Relaxed structures: Pc Ag2ZnSiS4(010) on I4/mmm Cs2HgO2(101)

2 cells of Ag2ZnSiS4(010) on 3 of Cs2HgO2(101), with [201] along [1-3-1]; the film is strained by +2.1% and −3.2% in the plane and +0.9% along its normal. The learned potential PET-MAD placed the film on the substrate, for up to three pairs of terminations. DFT then relaxed up to 6 Å on each side of the interface, with the rest of the substrate held and the rest of the film rigid, and the same atoms of each slab alone.

The interface (24 Ag, 30 Cs, 15 Hg, 30 O, 48 S, 12 Si and 12 Zn atoms), relaxed in r2SCAN+rVV10:
171
Lattice="-6.5365 -7.6083 0 6.5365 -7.6083 0 0 0 53.76" pbc="T T F"
Cs 0.001 -14.709 6.72
Cs -2.178 -7.101 6.72
Cs 2.18 -7.101 6.72
O 0.005 -12.147 7.758
O -2.174 -4.539 7.758
O 2.184 -4.539 7.758
Hg -0.001 -10.217 8.027
Hg -2.18 -2.608 8.027
Hg 2.178 -2.608 8.027
O -4.364 -8.262 8.373
O -0.006 -8.262 8.373
O 4.351 -8.262 8.373
Cs -4.362 -5.48 9.54
Cs -0.004 -5.48 9.54
Cs 4.354 -5.48 9.54
Cs -2.181 -8.531 10.834
Cs 2.177 -8.531 10.834
Cs -0.002 -0.923 10.834
O 0 -13.373 11.729
O -2.179 -5.765 11.729
O 2.179 -5.765 11.729
Hg 0 -11.473 12.297
Hg -2.179 -3.864 12.297
Hg 2.179 -3.864 12.297
O -4.358 -9.572 12.865
O 0 -9.572 12.865
O 4.358 -9.572 12.865
Cs -4.358 -6.785 13.698
Cs 0 -6.785 13.698
Cs 4.358 -6.785 13.698
Cs -2.179 -9.8 15.071
Cs 2.179 -9.8 15.071
Cs 0 -2.192 15.071
O 0 -14.621 15.904
O -2.179 -7.013 15.904
O 2.179 -7.013 15.904
Hg 0 -12.721 16.472
Hg -2.179 -5.112 16.472
Hg 2.179 -5.112 16.472
O 0 -10.82 17.04
O -2.179 -3.212 17.04
O 2.179 -3.212 17.04
Cs -4.358 -8.033 17.873
Cs 0 -8.033 17.873
Cs 4.358 -8.033 17.873
Cs -2.179 -11.048 19.246
Cs 2.179 -11.048 19.246
Cs 0 -3.44 19.246
O -2.179 -8.261 20.079
O 2.179 -8.261 20.079
O 0 -0.652 20.079
Hg 0 -13.969 20.647
Hg -2.179 -6.36 20.647
Hg 2.179 -6.36 20.647
O -0.007 -12.075 21.174
O -2.165 -4.469 21.176
O 2.174 -4.471 21.181
Cs -4.363 -9.312 22.095
Cs 0 -9.297 22.09
Cs 4.364 -9.307 22.106
Cs -2.216 -12.392 23.399
Cs 2.202 -12.366 23.365
Cs 0.021 -4.797 23.431
O -2.233 -9.582 24.448
O 2.23 -9.535 24.467
O 0.006 -2.026 24.487
Hg 0.01 -0.071 24.83
Hg -2.216 -7.64 24.859
Hg 2.212 -7.611 24.951
O 0.016 -13.356 25.088
O -2.201 -5.718 25.19
O 2.194 -5.701 25.358
Cs 0.003 -10.713 25.968
Cs -2.165 -3.116 26.147
Cs 2.163 -3.059 26.191
S -0.28 -1.152 28.919
S -0.318 -8.734 28.984
S 0.049 -12.193 29.241
S 0.05 -4.578 29.17
Ag -4.548 -8.506 29.736
Ag 1.986 -8.491 29.664
S -2.967 -10.491 29.869
S 3.577 -10.465 29.876
Zn 2.164 -12.233 29.999
Zn 2.156 -4.656 29.968
Si -0.795 -10.428 30.109
Si -0.781 -2.822 30.073
Ag 5.756 -6.73 30.327
Ag -0.782 -6.663 30.357
S 3.202 -6.556 30.641
S -3.335 -6.541 30.646
S -0.159 -2.815 32.148
S -0.167 -10.42 32.18
Ag 2.381 -10.412 32.186
Ag 2.388 -2.821 32.182
S 0.338 -14.375 32.672
S 0.342 -6.761 32.685
Si -4.065 -6.69 32.655
Si 2.475 -6.693 32.652
Ag -0.978 -12.399 33.546
Zn -0.83 -8.612 33.456
S -3.19 -8.435 33.497
S 3.353 -8.434 33.5
Ag -0.981 -4.773 33.54
Zn -0.822 -1.015 33.45
S -3.468 -4.898 33.652
S 3.073 -4.901 33.651
S -0.18 -8.711 35.709
S -0.18 -1.103 35.709
Ag -4.231 -8.542 35.834
Ag 2.305 -8.542 35.834
Zn 2.409 -12.385 35.897
S 0.072 -12.175 35.864
Zn 2.409 -4.777 35.897
S 0.072 -4.567 35.864
S -2.941 -10.554 36.682
S 3.596 -10.554 36.682
Si -0.813 -10.459 36.758
Si -0.813 -2.851 36.758
Ag -0.873 -6.614 37.021
Ag 5.663 -6.614 37.021
S -3.394 -6.567 37.175
S 3.143 -6.567 37.175
S -0.127 -10.371 38.777
S -0.127 -2.763 38.777
Ag 2.395 -10.425 38.93
Ag 2.395 -2.817 38.93
Si -4.081 -6.657 39.194
Si 2.456 -6.657 39.194
S 0.328 -14.365 39.266
S 0.328 -6.756 39.266
Ag -0.96 -12.356 40.111
Zn -0.862 -8.583 40.056
Zn 5.674 -8.583 40.056
S -3.199 -8.375 40.085
S 3.338 -8.375 40.085
Ag -0.96 -4.747 40.111
S -3.446 -4.911 40.244
S 3.09 -4.911 40.244
S -0.197 -8.684 42.298
S -0.197 -1.075 42.298
S 0.102 -12.224 42.44
Ag -4.243 -8.562 42.417
Ag 2.294 -8.562 42.417
S 0.102 -4.616 42.44
Zn -4.078 -4.828 42.506
Zn 2.458 -4.828 42.506
S -2.919 -10.563 43.225
S 3.618 -10.563 43.225
Si -0.789 -10.486 43.283
Si -0.789 -2.878 43.283
S -3.428 -6.617 43.811
Ag -0.868 -6.601 43.769
S 3.109 -6.617 43.811
Ag 5.668 -6.601 43.769
S -0.055 -10.337 45.286
S -0.055 -2.729 45.286
Ag -3.998 -10.538 45.569
Ag 2.539 -10.538 45.569
Si -4.063 -6.632 45.894
Si 2.474 -6.632 45.894
Zn -1.111 -8.442 45.967
Zn 5.425 -8.442 45.967
S 0.311 -14.291 46.094
S 0.311 -6.683 46.094
Ag -1.29 -12.309 46.172
Ag -1.29 -4.701 46.172
S -3.214 -8.398 46.745
S 3.323 -8.398 46.745
S -3.553 -4.951 47.011
S 2.983 -4.951 47.011

The strained slab of Pc Ag2ZnSiS4(010) alone (24 Ag, 48 S, 12 Si and 12 Zn atoms), relaxed in r2SCAN+rVV10:
96
Lattice="-6.5365 -7.6083 0 6.5365 -7.6083 0 0 0 32" pbc="T T F"
S -0.264 -8.722 6.977
S -0.267 -1.112 6.979
S 0.078 -12.175 7.232
S 0.079 -4.565 7.231
Ag -4.54 -8.485 7.804
Ag 1.998 -8.486 7.803
S -2.936 -10.453 7.89
S 3.6 -10.455 7.889
Zn 2.182 -12.213 8.023
Zn 2.183 -4.603 8.022
Si -0.766 -10.408 8.097
Si -0.767 -2.799 8.097
Ag -0.73 -14.295 8.401
Ag -0.73 -6.687 8.395
S -3.303 -6.517 8.678
S 3.234 -6.516 8.677
Ag -4.115 -10.392 10.209
S -0.128 -10.398 10.174
Ag 2.422 -10.393 10.208
S -0.129 -2.79 10.174
S 0.372 -14.344 10.737
Si -4.032 -6.665 10.684
S 0.371 -6.737 10.733
Si 2.504 -6.665 10.683
Zn -0.795 -8.605 11.471
S -3.155 -8.408 11.53
S 3.381 -8.407 11.53
Zn -0.795 -0.997 11.471
Ag -0.955 -12.345 11.559
Ag -0.954 -4.739 11.559
S -3.435 -4.871 11.681
S 3.1 -4.871 11.68
S -0.159 -8.69 13.736
S -0.159 -1.081 13.736
Zn 2.43 -12.364 13.923
S 0.093 -12.154 13.89
Ag -4.21 -8.521 13.86
Ag 2.327 -8.521 13.86
Zn 2.43 -4.756 13.923
S 0.093 -4.546 13.89
S -2.919 -10.533 14.709
S 3.617 -10.533 14.709
Si -0.791 -10.438 14.784
Si -0.791 -2.83 14.784
Ag -0.852 -14.201 15.047
Ag -0.852 -6.593 15.047
S -3.373 -6.546 15.201
S 3.164 -6.546 15.201
S -0.106 -10.35 16.803
S -0.106 -2.742 16.803
Ag -4.12 -10.404 16.956
Ag 2.417 -10.404 16.956
Si -4.06 -6.636 17.221
Si 2.477 -6.636 17.221
S 0.35 -14.344 17.292
S 0.35 -6.735 17.292
Ag -0.939 -12.335 18.137
Zn -0.841 -8.562 18.083
Zn 5.696 -8.562 18.083
S -3.177 -8.354 18.111
S 3.359 -8.354 18.111
Ag -0.939 -4.726 18.137
S -3.425 -4.89 18.27
S 3.112 -4.89 18.27
S -0.176 -8.663 20.324
S -0.176 -1.054 20.324
Ag -4.222 -8.541 20.444
Ag 2.315 -8.541 20.444
S 0.124 -12.203 20.466
Zn -4.057 -4.807 20.532
Zn 2.48 -4.807 20.532
S 0.124 -4.595 20.466
S -2.897 -10.542 21.252
Si -0.768 -10.465 21.309
S 3.639 -10.542 21.252
Si -0.768 -2.857 21.309
Ag -0.847 -14.188 21.796
S -3.406 -6.596 21.837
Ag -0.847 -6.58 21.796
S 3.13 -6.596 21.837
S -0.033 -10.316 23.313
S -0.033 -2.708 23.313
Ag -3.977 -10.517 23.595
Ag 2.56 -10.517 23.595
Si -4.042 -6.611 23.92
Si 2.495 -6.611 23.92
Zn -1.09 -8.421 23.993
Zn 5.447 -8.421 23.993
S 0.332 -14.27 24.12
S 0.332 -6.662 24.12
Ag -1.268 -12.288 24.198
Ag -1.268 -4.68 24.198
S -3.192 -8.377 24.771
S 3.344 -8.377 24.771
S -3.532 -4.93 25.037
S 3.004 -4.93 25.037
